Relaxed structures from a DFT study of interstitial H near the interface of Si3N4 on the polar faces of GaN

They can include metastable forms and reference structures, such as a clean host or a free molecule. Learned potentials proposed many of the starting structures, and made any amorphous part.

A periodic cell (Ga75H22N146Si50, charge +1), relaxed in r2SCAN:
293
Lattice="11.4786 0 0 -0.4415 11.4701 0 -0.2932 -0.2245 23.9293" pbc="T T T"
H 7.229 10.333 0.027
N 10.179 1.243 0.445
N 0.044 6.638 0.542
N 9.196 4.416 0.685
N 7.009 1.975 0.797
N 3.857 2.726 0.845
N 0.773 3.579 0.845
N 6.14 4.989 0.759
N 2.187 8.869 0.832
N 10.556 9.646 0.783
N 4.34 11.105 0.795
N 1.703 0.453 0.904
N 3.067 5.785 0.881
N 8.316 7.364 0.923
N 5.28 8.089 0.889
N 7.437 10.415 1.013
Ga 8.752 2.51 1.256
Ga 10.144 7.852 1.349
Ga 9.248 10.981 1.319
Ga 0.399 1.705 1.376
Ga 5.712 3.182 1.416
Ga 10.959 4.888 1.426
Ga 4.772 6.275 1.415
Ga 1.79 7.046 1.369
Ga 0.853 10.177 1.386
Ga 6.561 0.287 1.472
Ga 3.417 0.916 1.466
Ga 2.594 4.087 1.474
Ga 7.856 5.57 1.46
Ga 3.936 9.35 1.493
Ga 7.014 8.628 1.558
N 0.366 1.75 3.343
N 8.808 2.513 3.271
N 10.976 4.841 3.342
N 1.702 7.098 3.348
N 10.116 7.855 3.308
N 9.232 10.946 3.297
N 6.548 0.207 3.415
N 3.486 0.955 3.409
N 5.666 3.268 3.371
N 2.58 4.012 3.41
N 7.883 5.557 3.378
N 4.822 6.324 3.38
N 3.921 9.373 3.41
N 0.827 10.133 3.357
N 7.012 8.62 3.461
Ga 1.692 0.458 3.994
Ga 10.098 1.243 3.997
Ga 7.025 2.007 3.97
Ga 3.913 2.744 4.034
Ga 0.811 3.52 4.004
Ga 9.219 4.276 3.985
Ga 6.111 5.038 4.022
Ga 3.033 5.817 3.989
Ga -0.044 6.611 4.018
Ga 8.361 7.343 4.017
Ga 2.134 8.871 4.022
Ga 10.54 9.655 3.977
Ga 7.469 10.433 4.012
Ga 5.24 8.092 4.058
Ga 4.357 11.163 4.062
N 7.014 1.994 5.936
N 9.22 4.28 5.934
N 3.026 5.811 5.949
N 10.536 9.652 5.934
N 1.694 0.462 5.962
N 10.1 1.228 5.957
N 3.907 2.748 5.98
N 0.815 3.515 5.955
N 6.119 5.039 5.961
N -0.06 6.588 5.962
N 8.349 7.349 5.956
N 5.232 8.1 5.989
N 2.135 8.881 5.968
N 7.461 10.418 5.961
N 4.348 11.165 6.002
Ga 6.566 0.213 6.601
Ga 3.451 0.97 6.625
Ga 0.385 1.735 6.627
Ga 8.77 2.497 6.589
Ga 5.679 3.249 6.595
Ga 2.582 4.029 6.603
Ga 10.985 4.795 6.592
Ga 7.889 5.558 6.563
Ga 4.789 6.306 6.601
Ga 1.717 7.091 6.596
Ga 10.108 7.883 6.601
Ga 7.009 8.629 6.577
Ga 3.899 9.375 6.613
Ga 0.814 10.156 6.623
Ga 9.223 10.915 6.611
N 8.761 2.497 8.539
N 5.668 3.239 8.545
N 10.995 4.793 8.543
N 7.881 5.567 8.499
N 4.788 6.291 8.547
N 1.718 7.091 8.537
N 6.997 8.628 8.519
N 6.549 0.195 8.561
N 3.447 0.97 8.58
N 0.392 1.729 8.599
N 2.579 4.021 8.56
N 10.11 7.907 8.55
N 3.892 9.359 8.552
N 0.819 10.152 8.595
N 9.218 10.911 8.57
Ga 9.206 4.302 9.123
Ga -0.054 6.604 9.138
Ga 8.335 7.357 9.118
Ga 5.234 8.085 9.139
Ga 10.089 1.228 9.196
Ga 6.994 1.98 9.186
Ga 3.899 2.753 9.216
Ga 0.834 3.516 9.24
Ga 6.129 5.02 9.153
Ga 3.014 5.803 9.198
Ga 2.134 8.862 9.223
Ga 7.446 10.398 9.185
Ga 4.319 11.143 9.174
Ga 1.709 0.445 9.288
Ga 10.547 9.681 9.284
N 9.195 4.336 11.046
N 8.339 7.376 11.034
N 10.064 1.24 11.137
N 6.138 4.984 11.105
N 3.002 5.8 11.148
N -0.063 6.634 11.059
N 5.239 8.046 11.077
N 4.274 11.092 11.112
N 6.99 1.957 11.155
N 3.895 2.757 11.176
N 0.827 3.527 11.24
N 2.141 8.832 11.182
N 7.429 10.39 11.153
N 1.719 0.429 11.277
N 10.553 9.741 11.319
Ga 10.955 4.865 11.645
Ga 6.477 0.15 11.707
Ga 8.771 2.56 11.69
Ga 7.869 5.618 11.703
Ga 4.796 6.25 11.699
Ga 10.085 7.897 11.727
Ga 6.992 8.586 11.698
Ga 3.926 9.281 11.749
Ga 5.67 3.218 11.769
Ga 1.671 7.05 11.813
Ga 3.494 0.963 11.861
Ga 0.348 1.712 11.856
Ga 2.601 4.05 11.914
Ga 9.125 10.997 11.865
Ga 0.924 10.102 12.01
H 3.807 1.132 13.449
H 0.203 1.533 13.396
N 6.099 -0.028 13.538
N 8.931 2.941 13.544
N 10.778 5.189 13.577
N 8.062 5.76 13.621
N 4.999 6.094 13.601
N 9.978 7.805 13.626
N 6.963 8.272 13.59
N 1.394 7.109 13.742
N 4.041 8.669 13.749
N 2.954 4.261 13.809
N 9.019 -0.02 13.931
N 5.576 3.129 13.87
H -0.029 4.526 13.994
N 1.56 9.796 13.967
H 6.55 3.371 14.09
Si 9.135 4.56 14.073
Si 8.377 7.4 14.135
H 4.245 9.608 14.127
Si 5.475 7.607 14.195
Si -0.234 6.822 14.253
H 0.441 2.668 14.442
Si 4.568 4.64 14.361
Si 5.585 1.31 14.548
Si 2.37 8.323 14.491
H 9.322 10.956 14.475
Si 6.953 11.157 14.613
Si 8.824 1.701 14.7
N 0.543 3.399 15.154
N 7.243 1.357 15.268
Si 2.159 3.91 15.279
Si 0.898 10.579 15.263
N 1.528 0.789 15.497
N 9.19 4.32 15.744
N 10.673 10.642 15.656
N 8.43 7.813 15.843
N 4.638 0.455 15.888
N 10.09 1.832 15.892
N 3.339 2.744 15.868
N 5.659 7.643 15.908
N 6.568 10.159 15.925
N -0.4 6.767 16
N 4.71 4.827 16.092
Si 10.6 3.455 16.171
N 2.776 8.033 16.192
Si -0.105 0.803 16.253
Si 3.015 1.164 16.274
H 9.019 5.109 16.351
N 1.956 5.257 16.404
Si 7.014 8.567 16.434
Si 9.778 7.553 16.861
Si 4.344 7.926 16.909
N 1.269 10.006 16.926
Si 5.241 10.861 16.903
Si 4.542 3.34 16.979
H 6.43 2.06 17.061
Si 0.496 5.753 17.146
Si 3.449 5.388 17.215
Si -0.388 10.197 17.284
N 4.216 9.576 17.535
N 11.075 4.206 17.609
N 5.697 2.363 17.709
Si 2.477 9.167 17.698
N 2.597 1.325 17.929
H 6.816 6.037 17.856
N 10.222 8.911 17.854
N -0.161 0.324 17.972
N 9.407 6.428 18.093
N 4.059 6.693 18.113
N 7.069 8.758 18.146
N 6.794 0.117 18.153
N 3.498 3.986 18.203
H 2.072 0.573 18.355
N 0.616 6.765 18.57
H 8.728 2.149 18.719
Si 7.943 5.975 18.8
Si 7.325 10.369 18.85
Si 2.694 2.698 18.948
N 9.659 2.208 19.123
Si 10.078 3.882 19.052
Si 5.869 1.29 19.154
N 8.374 4.419 19.349
Si 10.37 0.679 19.404
Si 10.592 6.512 19.365
N 2.118 8.843 19.442
N 8.923 10.7 19.431
Si 10.004 9.299 19.518
Si 6.521 8.117 19.717
Si 4.288 6.274 19.835
Si 1.614 7.264 19.946
N 5.015 -0.088 19.962
N 1.344 3.011 19.996
N 3.878 2.235 20.083
N 10.962 4.976 20.069
N 5.439 4.892 20.162
N 2.57 5.85 20.28
N 7.537 6.866 20.253
N 9.897 7.796 20.291
N 4.926 7.908 20.286
N 6.673 9.744 20.321
N -0.121 9.98 20.287
N 6.422 2.469 20.368
Si 7.131 4.027 20.443
N 2.149 0.293 20.55
Si 1.157 4.646 20.62
Si 3.789 0.672 20.82
Si 4.909 3.35 20.752
Si 4.855 9.747 20.821
Si 1.639 10.029 20.823
H -0.511 10.632 20.979
N 10.993 0.937 21.135
Si 1.145 1.572 21.076
N 0.669 7.34 21.53
Si 8.722 7.375 21.484
H 0.116 8.191 21.5
N 3.289 9.938 21.674
Si 7.325 10.108 21.916
N 8.403 0.299 22.135
N 7.373 4.303 22.177
H 1.046 9.83 22.228
N 0.796 4.825 22.329
N 8.265 8.76 22.322
N 4.515 3.642 22.404
N 9.563 6.025 22.355
N 5.63 10.173 22.434
H 7.594 0.821 22.491
N 4.123 0.951 22.486
Si 9.829 1.268 22.499
N 10.139 3.042 22.523
N 1.685 2.282 22.565
H 5.502 6.124 22.556
Si -0.152 6.226 22.656
Si 8.979 4.397 22.84
Si 5.792 4.727 22.939
Si 4.148 10.852 22.98
Si 3.449 2.404 23.056
Si 0.395 3.351 23.054
H 1.932 8.663 23.739
H 10.197 9.407 23.691
H 7.967 7.289 23.843
H 5.025 7.916 23.798

A periodic cell (Ga75H22N146Si50, charge -1), relaxed in r2SCAN:
293
Lattice="11.4786 0 0 -0.4415 11.4701 0 -0.2932 -0.2245 23.9293" pbc="T T T"
H 7.222 10.348 0.028
N 10.183 1.253 0.451
N 0.05 6.645 0.539
N 9.201 4.428 0.684
N 7.016 1.985 0.815
N 0.778 3.587 0.847
N 6.147 4.998 0.761
N 2.19 8.878 0.831
N 10.562 9.655 0.782
N 4.349 11.111 0.807
N 1.712 0.458 0.879
N 3.86 2.735 0.85
N 3.073 5.793 0.871
N 8.321 7.374 0.919
N 5.283 8.095 0.891
N 7.441 10.425 1.015
Ga 8.766 2.515 1.241
Ga 10.152 7.859 1.333
Ga 9.253 10.992 1.304
Ga 0.42 1.699 1.362
Ga 5.71 3.19 1.406
Ga 10.966 4.895 1.415
Ga 4.77 6.278 1.406
Ga 1.8 7.051 1.353
Ga 0.863 10.202 1.375
Ga 6.558 0.293 1.465
Ga 3.407 0.918 1.455
Ga 2.598 4.1 1.464
Ga 7.86 5.578 1.45
Ga 7.019 8.637 1.547
Ga 3.938 9.359 1.488
N 0.367 1.757 3.344
N 8.812 2.519 3.271
N 10.979 4.848 3.34
N 1.704 7.104 3.346
N 10.118 7.86 3.303
N 9.235 10.95 3.295
N 6.551 0.211 3.417
N 3.493 0.961 3.413
N 5.667 3.275 3.372
N 2.582 4.016 3.41
N 7.887 5.564 3.375
N 4.827 6.331 3.381
N 3.923 9.376 3.412
N 0.828 10.134 3.36
N 7.015 8.626 3.457
Ga 1.695 0.463 3.977
Ga 10.104 1.248 3.989
Ga 7.028 2.013 3.957
Ga 3.913 2.748 4.026
Ga 0.814 3.523 3.995
Ga 9.223 4.28 3.976
Ga 6.114 5.044 4.014
Ga 3.035 5.821 3.974
Ga -0.041 6.617 4.009
Ga 8.364 7.348 4.007
Ga 2.133 8.875 4.015
Ga 10.544 9.66 3.967
Ga 7.473 10.439 4.003
Ga 5.242 8.096 4.051
Ga 4.358 11.169 4.056
N 7.014 1.995 5.931
N 9.221 4.282 5.931
N 3.026 5.814 5.943
N 10.535 9.654 5.932
N 1.694 0.464 5.957
N 10.099 1.229 5.956
N 3.907 2.751 5.979
N 0.815 3.518 5.953
N 6.12 5.04 5.958
N -0.06 6.591 5.958
N 8.35 7.352 5.952
N 5.233 8.103 5.987
N 2.136 8.882 5.967
N 7.462 10.42 5.958
N 4.349 11.166 6.001
Ga 6.566 0.215 6.595
Ga 3.45 0.972 6.619
Ga 0.386 1.737 6.619
Ga 8.769 2.498 6.582
Ga 5.678 3.25 6.588
Ga 2.582 4.032 6.597
Ga 10.986 4.796 6.585
Ga 7.889 5.56 6.557
Ga 4.788 6.307 6.594
Ga 1.717 7.093 6.59
Ga 10.109 7.886 6.597
Ga 7.009 8.631 6.572
Ga 3.899 9.377 6.609
Ga 0.814 10.158 6.616
Ga 9.223 10.916 6.608
N 8.759 2.495 8.534
N 5.665 3.237 8.538
N 10.993 4.792 8.537
N 7.878 5.566 8.493
N 4.785 6.289 8.541
N 1.716 7.091 8.533
N 10.108 7.907 8.547
N 6.994 8.628 8.516
N 3.889 9.358 8.548
N 6.547 0.194 8.557
N 3.444 0.968 8.575
N 0.389 1.728 8.594
N 2.577 4.021 8.555
N 0.815 10.149 8.589
N 9.215 10.908 8.569
Ga 9.205 4.3 9.117
Ga -0.055 6.602 9.136
Ga 8.332 7.355 9.114
Ga 5.229 8.083 9.137
Ga 10.087 1.226 9.193
Ga 6.991 1.979 9.184
Ga 3.896 2.751 9.216
Ga 0.833 3.514 9.239
Ga 6.125 5.017 9.15
Ga 3.01 5.801 9.199
Ga 2.131 8.861 9.225
Ga 7.443 10.397 9.187
Ga 4.317 11.141 9.176
Ga 1.705 0.441 9.284
Ga 10.546 9.68 9.288
N 9.194 4.331 11.037
N 8.334 7.37 11.026
N 10.059 1.233 11.132
N 6.985 1.955 11.149
N 6.131 4.977 11.098
N 2.996 5.798 11.143
N -0.068 6.63 11.054
N 5.231 8.041 11.069
N 4.27 11.087 11.11
N 3.889 2.752 11.169
N 0.823 3.521 11.234
N 2.135 8.829 11.18
N 7.423 10.388 11.153
N 1.709 0.419 11.263
N 10.548 9.736 11.321
Ga 10.953 4.86 11.646
Ga 6.469 0.15 11.715
Ga 8.767 2.556 11.685
Ga 7.864 5.61 11.697
Ga 4.789 6.244 11.704
Ga 10.079 7.891 11.731
Ga 6.984 8.579 11.696
Ga 5.66 3.211 11.777
Ga 1.666 7.047 11.821
Ga 3.921 9.276 11.758
Ga 3.48 0.958 11.866
Ga 0.346 1.705 11.852
Ga 2.597 4.047 11.929
Ga 9.119 10.992 11.877
Ga 0.924 10.097 12.03
H 3.722 1.102 13.438
H 0.209 1.515 13.388
N 6.1 -0.01 13.544
N 8.932 2.933 13.533
N 10.778 5.181 13.572
N 8.059 5.74 13.607
N 4.999 6.085 13.596
N 9.963 7.793 13.623
N 6.955 8.255 13.575
N 1.38 7.114 13.737
N 4.037 8.663 13.741
N 2.941 4.261 13.801
N 9.023 -0.028 13.925
N 5.571 3.121 13.866
H -0.029 4.52 13.998
N 1.563 9.796 13.973
H 6.542 3.376 14.085
Si 9.136 4.55 14.069
Si 8.361 7.38 14.129
H 4.239 9.596 14.134
Si 5.467 7.596 14.194
Si -0.241 6.818 14.256
Si 4.544 4.637 14.361
H 0.445 2.655 14.452
Si 2.363 8.314 14.505
H 9.329 10.952 14.478
Si 5.607 1.318 14.585
Si 6.956 11.153 14.618
Si 8.835 1.698 14.697
N 0.545 3.397 15.149
N 7.261 1.356 15.275
Si 2.167 3.899 15.277
Si 0.903 10.571 15.281
N 1.535 0.78 15.515
N 10.675 10.64 15.641
N 9.189 4.309 15.737
N 8.397 7.764 15.831
N 4.653 0.454 15.893
N 10.1 1.831 15.873
N 3.351 2.73 15.859
N 5.648 7.641 15.9
N 6.575 10.148 15.917
N -0.417 6.758 15.995
N 4.699 4.82 16.089
Si 10.606 3.451 16.174
N 2.772 8.02 16.185
Si -0.107 0.792 16.263
Si 3.022 1.165 16.289
H 9.008 5.093 16.349
N 1.949 5.245 16.403
Si 7.005 8.554 16.439
Si 9.749 7.54 16.852
Si 4.335 7.927 16.904
N 1.251 9.976 16.942
Si 5.249 10.849 16.915
Si 4.529 3.331 16.987
H 6.431 2.066 17.076
Si 0.494 5.756 17.148
Si 3.442 5.383 17.218
Si -0.415 10.172 17.282
N 4.219 9.575 17.528
N 11.071 4.207 17.608
N 5.697 2.368 17.721
Si 2.482 9.153 17.718
N 10.11 8.923 17.794
N 2.624 1.323 17.945
H 6.826 6.036 17.866
N -0.198 0.326 17.955
N 6.81 0.115 18.144
N 9.412 6.424 18.102
N 4.07 6.684 18.108
N 7.049 8.752 18.146
N 3.491 3.982 18.208
H 2.205 0.535 18.414
N 0.62 6.79 18.557
H 8.739 2.156 18.715
Si 7.95 5.981 18.815
Si 7.323 10.362 18.853
Si 2.689 2.702 18.965
N 9.662 2.213 19.138
Si 10.082 3.891 19.062
Si 5.891 1.273 19.156
Si 10.354 0.671 19.437
N 8.372 4.418 19.354
Si 10.601 6.553 19.37
N 8.909 10.7 19.441
H 0.262 10.829 19.386
N 2.237 8.8 19.458
Si 10.036 9.328 19.496
Si 6.517 8.11 19.73
Si 4.292 6.272 19.836
Si 1.644 7.263 19.934
N 0.021 10.012 19.924
N 5.015 -0.067 19.968
N 1.318 3.007 19.99
N 3.84 2.252 20.133
N 10.963 5.001 20.061
N 5.442 4.886 20.173
N 2.572 5.831 20.269
N 7.549 6.871 20.256
N 4.932 7.891 20.307
N 9.949 7.852 20.312
N 6.659 9.742 20.323
N 6.419 2.465 20.372
Si 7.125 4.027 20.442
N 2.156 0.285 20.591
Si 1.151 4.644 20.613
Si 3.79 0.672 20.842
Si 4.907 3.345 20.76
Si 4.836 9.752 20.839
Si 1.614 10.011 20.877
N 10.994 0.94 21.141
Si 1.139 1.56 21.092
N 0.701 7.34 21.527
Si 8.742 7.408 21.46
H 0.129 8.177 21.49
N 3.289 9.927 21.712
Si 7.322 10.111 21.913
N 8.407 0.303 22.139
N 7.381 4.304 22.18
H 0.918 9.757 22.174
N 0.797 4.831 22.327
N 9.573 6.042 22.349
N 8.257 8.762 22.332
N 4.527 3.647 22.417
N 5.639 10.184 22.447
H 7.595 0.832 22.476
N 4.13 0.956 22.509
Si 9.844 1.265 22.477
N 10.143 3.05 22.531
N 1.691 2.301 22.565
H 5.515 6.133 22.562
Si -0.143 6.234 22.639
Si 8.99 4.41 22.83
Si 5.801 4.732 22.934
Si 0.401 3.359 23.05
Si 4.144 10.847 22.98
Si 3.448 2.409 23.054
H 1.941 8.682 23.736
H 10.212 9.424 23.688
H 7.974 7.308 23.837
H 5.025 7.929 23.8

A periodic cell (Ga75H22N146Si50, charge +1), relaxed in r2SCAN:
293
Lattice="11.4786 0 0 -0.4415 11.4701 0 -0.2932 -0.2245 23.9293" pbc="T T T"
H 7.268 10.322 0.023
N 10.162 1.235 0.443
N 0.043 6.636 0.545
N 9.189 4.41 0.687
N 1.69 0.439 0.833
N 6.994 1.973 0.789
N 3.835 2.726 0.849
N 0.766 3.572 0.84
N 6.145 4.991 0.775
N 2.173 8.866 0.835
N 10.546 9.642 0.785
N 4.304 11.105 0.797
N 3.065 5.785 0.855
N 8.313 7.363 0.93
N 5.27 8.09 0.902
N 7.426 10.412 1.014
Ga 8.739 2.505 1.26
Ga 9.242 10.978 1.33
Ga 0.407 1.684 1.366
Ga 5.695 3.176 1.42
Ga 10.956 4.88 1.427
Ga 4.755 6.268 1.428
Ga 1.793 7.036 1.375
Ga 10.145 7.847 1.356
Ga 0.847 10.193 1.396
Ga 6.544 0.285 1.464
Ga 3.365 0.917 1.474
Ga 2.584 4.101 1.477
Ga 7.859 5.569 1.474
Ga 3.918 9.346 1.505
Ga 7.009 8.622 1.567
N 0.36 1.747 3.338
N 8.8 2.51 3.271
N 10.972 4.839 3.342
N 10.112 7.853 3.313
N 9.226 10.944 3.302
N 6.539 0.204 3.407
N 3.476 0.956 3.414
N 5.659 3.266 3.373
N 2.574 4.012 3.413
N 7.881 5.556 3.387
N 4.819 6.323 3.389
N 1.699 7.096 3.354
N 3.914 9.372 3.417
N 0.821 10.131 3.364
N 7.008 8.619 3.466
Ga 1.683 0.457 4
Ga 10.096 1.243 3.998
Ga 7.017 2.003 3.971
Ga 3.904 2.743 4.037
Ga 0.806 3.515 4.005
Ga 9.216 4.272 3.99
Ga 6.107 5.036 4.028
Ga 3.028 5.815 3.996
Ga -0.047 6.608 4.022
Ga 8.358 7.342 4.025
Ga 2.125 8.869 4.029
Ga 10.537 9.653 3.983
Ga 7.462 10.433 4.016
Ga 5.235 8.09 4.065
Ga 4.348 11.165 4.064
N 7.011 1.992 5.936
N 9.219 4.278 5.937
N 10.533 9.652 5.94
N 1.69 0.463 5.967
N 10.097 1.229 5.959
N 3.905 2.749 5.983
N 0.812 3.514 5.957
N 6.119 5.037 5.965
N 3.025 5.811 5.954
N -0.063 6.587 5.965
N 8.348 7.349 5.961
N 5.231 8.101 5.995
N 2.133 8.881 5.974
N 7.458 10.419 5.963
N 4.346 11.165 6.004
Ga 6.564 0.213 6.604
Ga 3.449 0.971 6.627
Ga 0.383 1.736 6.631
Ga 8.768 2.497 6.592
Ga 5.677 3.248 6.598
Ga 2.579 4.028 6.605
Ga 10.983 4.793 6.596
Ga 7.889 5.558 6.568
Ga 4.788 6.305 6.604
Ga 1.715 7.091 6.599
Ga 10.107 7.883 6.606
Ga 7.008 8.629 6.581
Ga 3.898 9.376 6.617
Ga 0.812 10.156 6.628
Ga 9.22 10.916 6.615
N 8.762 2.499 8.543
N 5.671 3.239 8.547
N 10.995 4.794 8.547
N 7.884 5.569 8.503
N 4.791 6.292 8.549
N 1.719 7.093 8.539
N 7 8.63 8.523
N 6.551 0.197 8.564
N 3.449 0.97 8.581
N 0.393 1.73 8.603
N 2.579 4.021 8.562
N 10.112 7.909 8.555
N 3.895 9.361 8.555
N 0.821 10.155 8.599
N 9.219 10.913 8.574
Ga 9.208 4.303 9.131
Ga -0.052 6.604 9.142
Ga 8.338 7.357 9.123
Ga 5.238 8.086 9.14
Ga 10.089 1.23 9.2
Ga 6.997 1.98 9.191
Ga 3.901 2.754 9.216
Ga 0.834 3.517 9.244
Ga 6.133 5.021 9.155
Ga 3.014 5.804 9.197
Ga 2.136 8.863 9.225
Ga 7.448 10.399 9.188
Ga 4.322 11.145 9.176
Ga 1.712 0.448 9.29
Ga 10.549 9.683 9.286
N 8.347 7.378 11.04
N 10.067 1.243 11.141
N 9.199 4.339 11.056
N 6.144 4.987 11.105
N 3.004 5.803 11.143
N -0.059 6.637 11.062
N 5.248 8.049 11.077
N 4.28 11.095 11.115
N 6.996 1.957 11.161
N 3.9 2.759 11.173
N 0.826 3.527 11.242
N 2.146 8.835 11.184
N 7.435 10.392 11.157
N 1.728 0.434 11.283
N 10.559 9.745 11.322
Ga 6.483 0.149 11.714
Ga 8.776 2.563 11.7
Ga 10.96 4.869 11.652
Ga 7.872 5.623 11.713
Ga 4.797 6.252 11.693
Ga 10.094 7.9 11.733
Ga 7.001 8.588 11.703
Ga 3.933 9.283 11.745
Ga 5.675 3.221 11.769
Ga 1.676 7.052 11.814
Ga 3.505 0.97 11.855
Ga 0.352 1.714 11.859
Ga 2.601 4.053 11.912
Ga 9.13 11 11.865
Ga 0.93 10.107 12.01
H 0.205 1.511 13.396
N 6.095 -0.047 13.544
H 3.861 1.147 13.462
N 8.942 2.944 13.556
N 10.79 5.198 13.588
N 8.077 5.772 13.633
N 5.004 6.094 13.59
N 9.995 7.819 13.633
N 6.98 8.278 13.597
N 1.401 7.126 13.741
N 4.056 8.673 13.742
N 2.948 4.251 13.789
N 9.016 -0.013 13.94
N 5.578 3.129 13.854
H -0.018 4.531 14.001
N 1.571 9.819 13.967
H 6.548 3.369 14.09
Si 9.145 4.567 14.08
Si 8.399 7.412 14.144
H 4.269 9.613 14.114
Si 5.49 7.599 14.181
Si 4.556 4.633 14.331
Si -0.22 6.833 14.261
H 0.427 2.641 14.439
Si 5.552 1.299 14.535
Si 2.382 8.336 14.473
H 9.315 10.958 14.482
Si 6.95 11.161 14.618
Si 8.815 1.704 14.711
N 0.54 3.377 15.144
Si 2.164 3.881 15.247
N 7.226 1.359 15.267
Si 0.892 10.592 15.26
N 1.509 0.799 15.527
N 9.197 4.322 15.749
N 10.666 10.629 15.685
N 4.638 0.433 15.912
N 10.075 1.823 15.921
N 3.363 2.726 15.856
N 5.685 7.631 15.898
N 8.464 7.846 15.859
N 6.585 10.159 15.936
N -0.39 6.782 16.015
N 4.707 4.823 16.063
Si 10.604 3.446 16.166
N 2.805 8.042 16.169
Si -0.122 0.791 16.289
Si 3.011 1.166 16.293
H 9.047 5.115 16.356
N 1.937 5.24 16.37
Si 7.029 8.567 16.424
Si 9.803 7.573 16.894
Si 4.372 7.917 16.89
N 1.288 10.022 16.91
Si 5.258 10.846 16.91
H 6.415 2.054 17.007
Si 4.541 3.341 16.967
Si 3.435 5.388 17.143
Si 0.492 5.737 17.145
Si -0.367 10.183 17.302
N 11.07 4.194 17.608
Si 2.507 9.149 17.604
N 4.258 9.553 17.571
N 5.721 2.372 17.696
N 2.599 1.358 17.945
H 6.803 6.04 17.858
N 10.294 8.902 17.943
N -0.164 0.293 18.016
N 9.397 6.426 18.091
N 4.058 6.67 18.074
N 6.861 0.102 18.172
N 3.504 4.021 18.193
N 7.049 8.733 18.155
H 2.032 0.629 18.354
H 8.789 2.115 18.553
N 0.61 6.731 18.586
Si 7.937 5.964 18.795
Si 2.652 2.753 18.934
Si 7.358 10.332 18.874
Si 10.066 3.862 19.048
Si 5.974 1.312 19.108
N 9.631 2.182 19.122
N 8.353 4.397 19.324
N 2.125 8.822 19.339
Si 10.346 0.664 19.429
Si 10.572 6.498 19.369
N 8.952 10.636 19.526
Si 10.117 9.276 19.645
Si 4.24 6.058 19.721
Si 6.503 8.066 19.692
N 4.976 0.054 19.922
N 1.25 3.009 19.941
Si 1.622 7.235 19.94
N 5.446 4.823 20.144
N 10.911 4.964 20.076
N 3.747 2.362 20.171
N 2.546 5.787 20.25
N 7.519 6.842 20.255
N 4.898 7.657 20.314
N 9.918 7.756 20.327
N 6.562 9.711 20.312
N 6.416 2.436 20.377
Si 7.128 4.007 20.434
N 2.135 0.316 20.503
Si 1.096 4.625 20.61
N -0.014 9.88 20.587
Si 1.73 10.06 20.555
Si 3.741 0.795 20.801
Si 4.916 3.324 20.791
Si 4.828 10.042 20.81
Si 1.112 1.596 21.048
N 10.98 0.919 21.138
H -0.373 10.69 21.109
H 5.139 7.485 21.3
Si 8.714 7.357 21.473
H 0.202 8.223 21.513
N 0.735 7.354 21.561
N 3.205 9.926 21.627
Si 7.283 10.106 21.914
N 8.374 0.284 22.138
N 7.374 4.289 22.17
N 0.77 4.823 22.32
N 8.188 8.74 22.293
N 4.545 3.632 22.438
N 9.555 6.026 22.369
N 5.56 10.263 22.406
H 7.576 0.809 22.517
N 4.061 0.962 22.476
Si 9.812 1.257 22.511
N 1.669 2.304 22.529
N 10.125 3.03 22.519
H 5.523 6.106 22.571
Si -0.149 6.236 22.66
Si 8.979 4.392 22.844
Si 5.813 4.704 22.966
Si 4.058 10.877 22.997
Si 3.415 2.427 23.062
Si 0.379 3.351 23.051
H 1.93 8.631 23.743
H 10.195 9.41 23.693
H 7.964 7.275 23.848
H 5.009 7.911 23.814
